Relaxed point defects in K2ZnH12Se2O14 (P21/c)

Each is one defect in a periodic cell, named by the atoms that it adds and removes. Nearby atoms may have rearranged, and its site needn't be the most stable one. Unless it was free, the lattice is the bulk crystal's, which may come from another functional.

One O vacancy (H48K8O55Se8Zn4), relaxed in HSE06:
123
Lattice="4.1507 0 8.9869 8.5386 0 -8.9282 0 12.5194 0" pbc="T T T"
O 8.493 8.45 -7.992
H 8.197 10.17 -7.702
O 7.97 11.087 -7.444
H 7.481 4.918 -6.855
H 8.643 1.535 -6.686
H 7.241 7.753 -6.749
H 8.433 11.226 -6.585
O 7.97 4.784 -6.007
O 6.607 7.567 -6.034
H 7.771 3.865 -5.729
H 9.709 7.003 -5.484
O 7.502 2.162 -5.385
Se 5.934 1.69 -5.195
O 9.266 11.402 -5.133
H 5.408 4.479 -4.628
Zn 7.389 6.232 -4.558
O 9.219 7.067 -4.635
O 5.582 5.394 -4.317
H 9.423 7.947 -4.248
O 5.722 0.96 -3.756
Se 8.967 10.715 -3.684
O 3.597 9.458 -3.58
O 7.379 10.294 -3.55
O 9.899 9.374 -3.516
H 5.135 5.502 -3.449
K 9.298 1.931 -3.201
H 7.1 8.645 -3.201
O 6.869 7.714 -2.961
O 8.143 4.961 -2.945
H 9.004 5.214 -2.556
H 2.679 5.252 -2.548
O 3.067 11.831 -2.502
O 9.386 11.776 -2.503
H 6.479 1.275 -2.275
H 6.234 10.993 -2.253
H 7.541 4.722 -2.215
H 7.412 7.496 -2.197
O 4.425 5.585 -1.917
O 10.655 5.626 -1.889
H 4.788 11.491 -1.91
H 11.126 11.498 -1.907
O 5.619 11.161 -1.516
O 11.963 11.2 -1.5
O 6.956 1.417 -1.426
H 6.747 2.331 -1.155
K 4.457 8.323 -1.188
K 10.97 8.391 -1.192
H 2.303 11.796 -0.993
O 3.931 3.162 -0.93
O 10.184 3.187 -0.925
O 6.443 4.131 -0.864
H 8.659 11.726 -0.928
Se 4.843 4.512 -0.746
Se 11.103 4.532 -0.741
O 1.787 7.294 -0.667
H 4.378 1.688 -0.212
H 10.64 1.73 -0.187
O 8.207 11.595 -0.071
O 1.834 11.723 -0.134
Zn 12.683 0.027 0.048
Zn 6.374 12.441 0.057
O 4.54 0.793 0.156
O 10.832 0.837 0.172
H 8.354 10.642 0.174
H 2.012 10.823 0.217
Se 7.795 7.837 0.602
O 8.841 9.155 0.616
O 4.519 5.179 0.707
O 10.801 5.185 0.724
Se 1.534 8.016 0.773
O 2.49 9.346 0.879
H 4.064 0.742 1.011
H 10.377 0.755 1.037
O 6.281 8.469 1.01
K 1.858 4.284 1.261
H 6.037 10.087 1.3
O 0.731 1.371 1.512
K 8.183 4.243 1.451
O 5.805 11.024 1.539
O 7.101 1.304 1.579
H 1.569 1.064 1.912
H 7.928 0.995 1.997
O 1.966 6.975 1.965
O 8.285 6.962 1.956
H 5.316 4.946 2.156
H 5.199 7.838 2.235
H 6.464 1.475 2.297
H 6.271 11.197 2.387
O 3.274 0.73 2.526
H 3.731 7.324 2.54
H 9.906 7.292 2.531
O 9.655 0.665 2.584
O 5.79 4.804 3.009
O 4.556 7.635 2.955
K 9.637 10.419 3.065
K 3.426 10.532 3.204
H 5.565 3.89 3.282
H 7.549 7.046 3.414
O 5.288 2.177 3.585
O 2.755 3.094 3.626
Se 3.703 1.759 3.733
O 9.098 3.001 3.714
O 7.067 11.515 3.847
H 3.225 4.58 4.31
O 7.124 7.089 4.31
Zn 5.278 6.298 4.468
O 3.417 5.482 4.645
H 7.3 7.98 4.674
O 3.435 1.026 5.166
Se 6.801 10.79 5.284
O 5.214 10.369 5.434
H 2.939 5.587 5.492
H 4.939 8.653 5.727
K 7.126 1.986 5.759
O 6.002 4.944 6.024
O 4.72 7.733 5.986
H 4.227 1.325 6.621
H 5.361 4.791 6.742
H 4.06 11.045 6.703
H 5.194 7.579 6.835
O 4.698 1.481 7.473
H 4.475 2.399 7.728
O 4.157 4.146 8.033
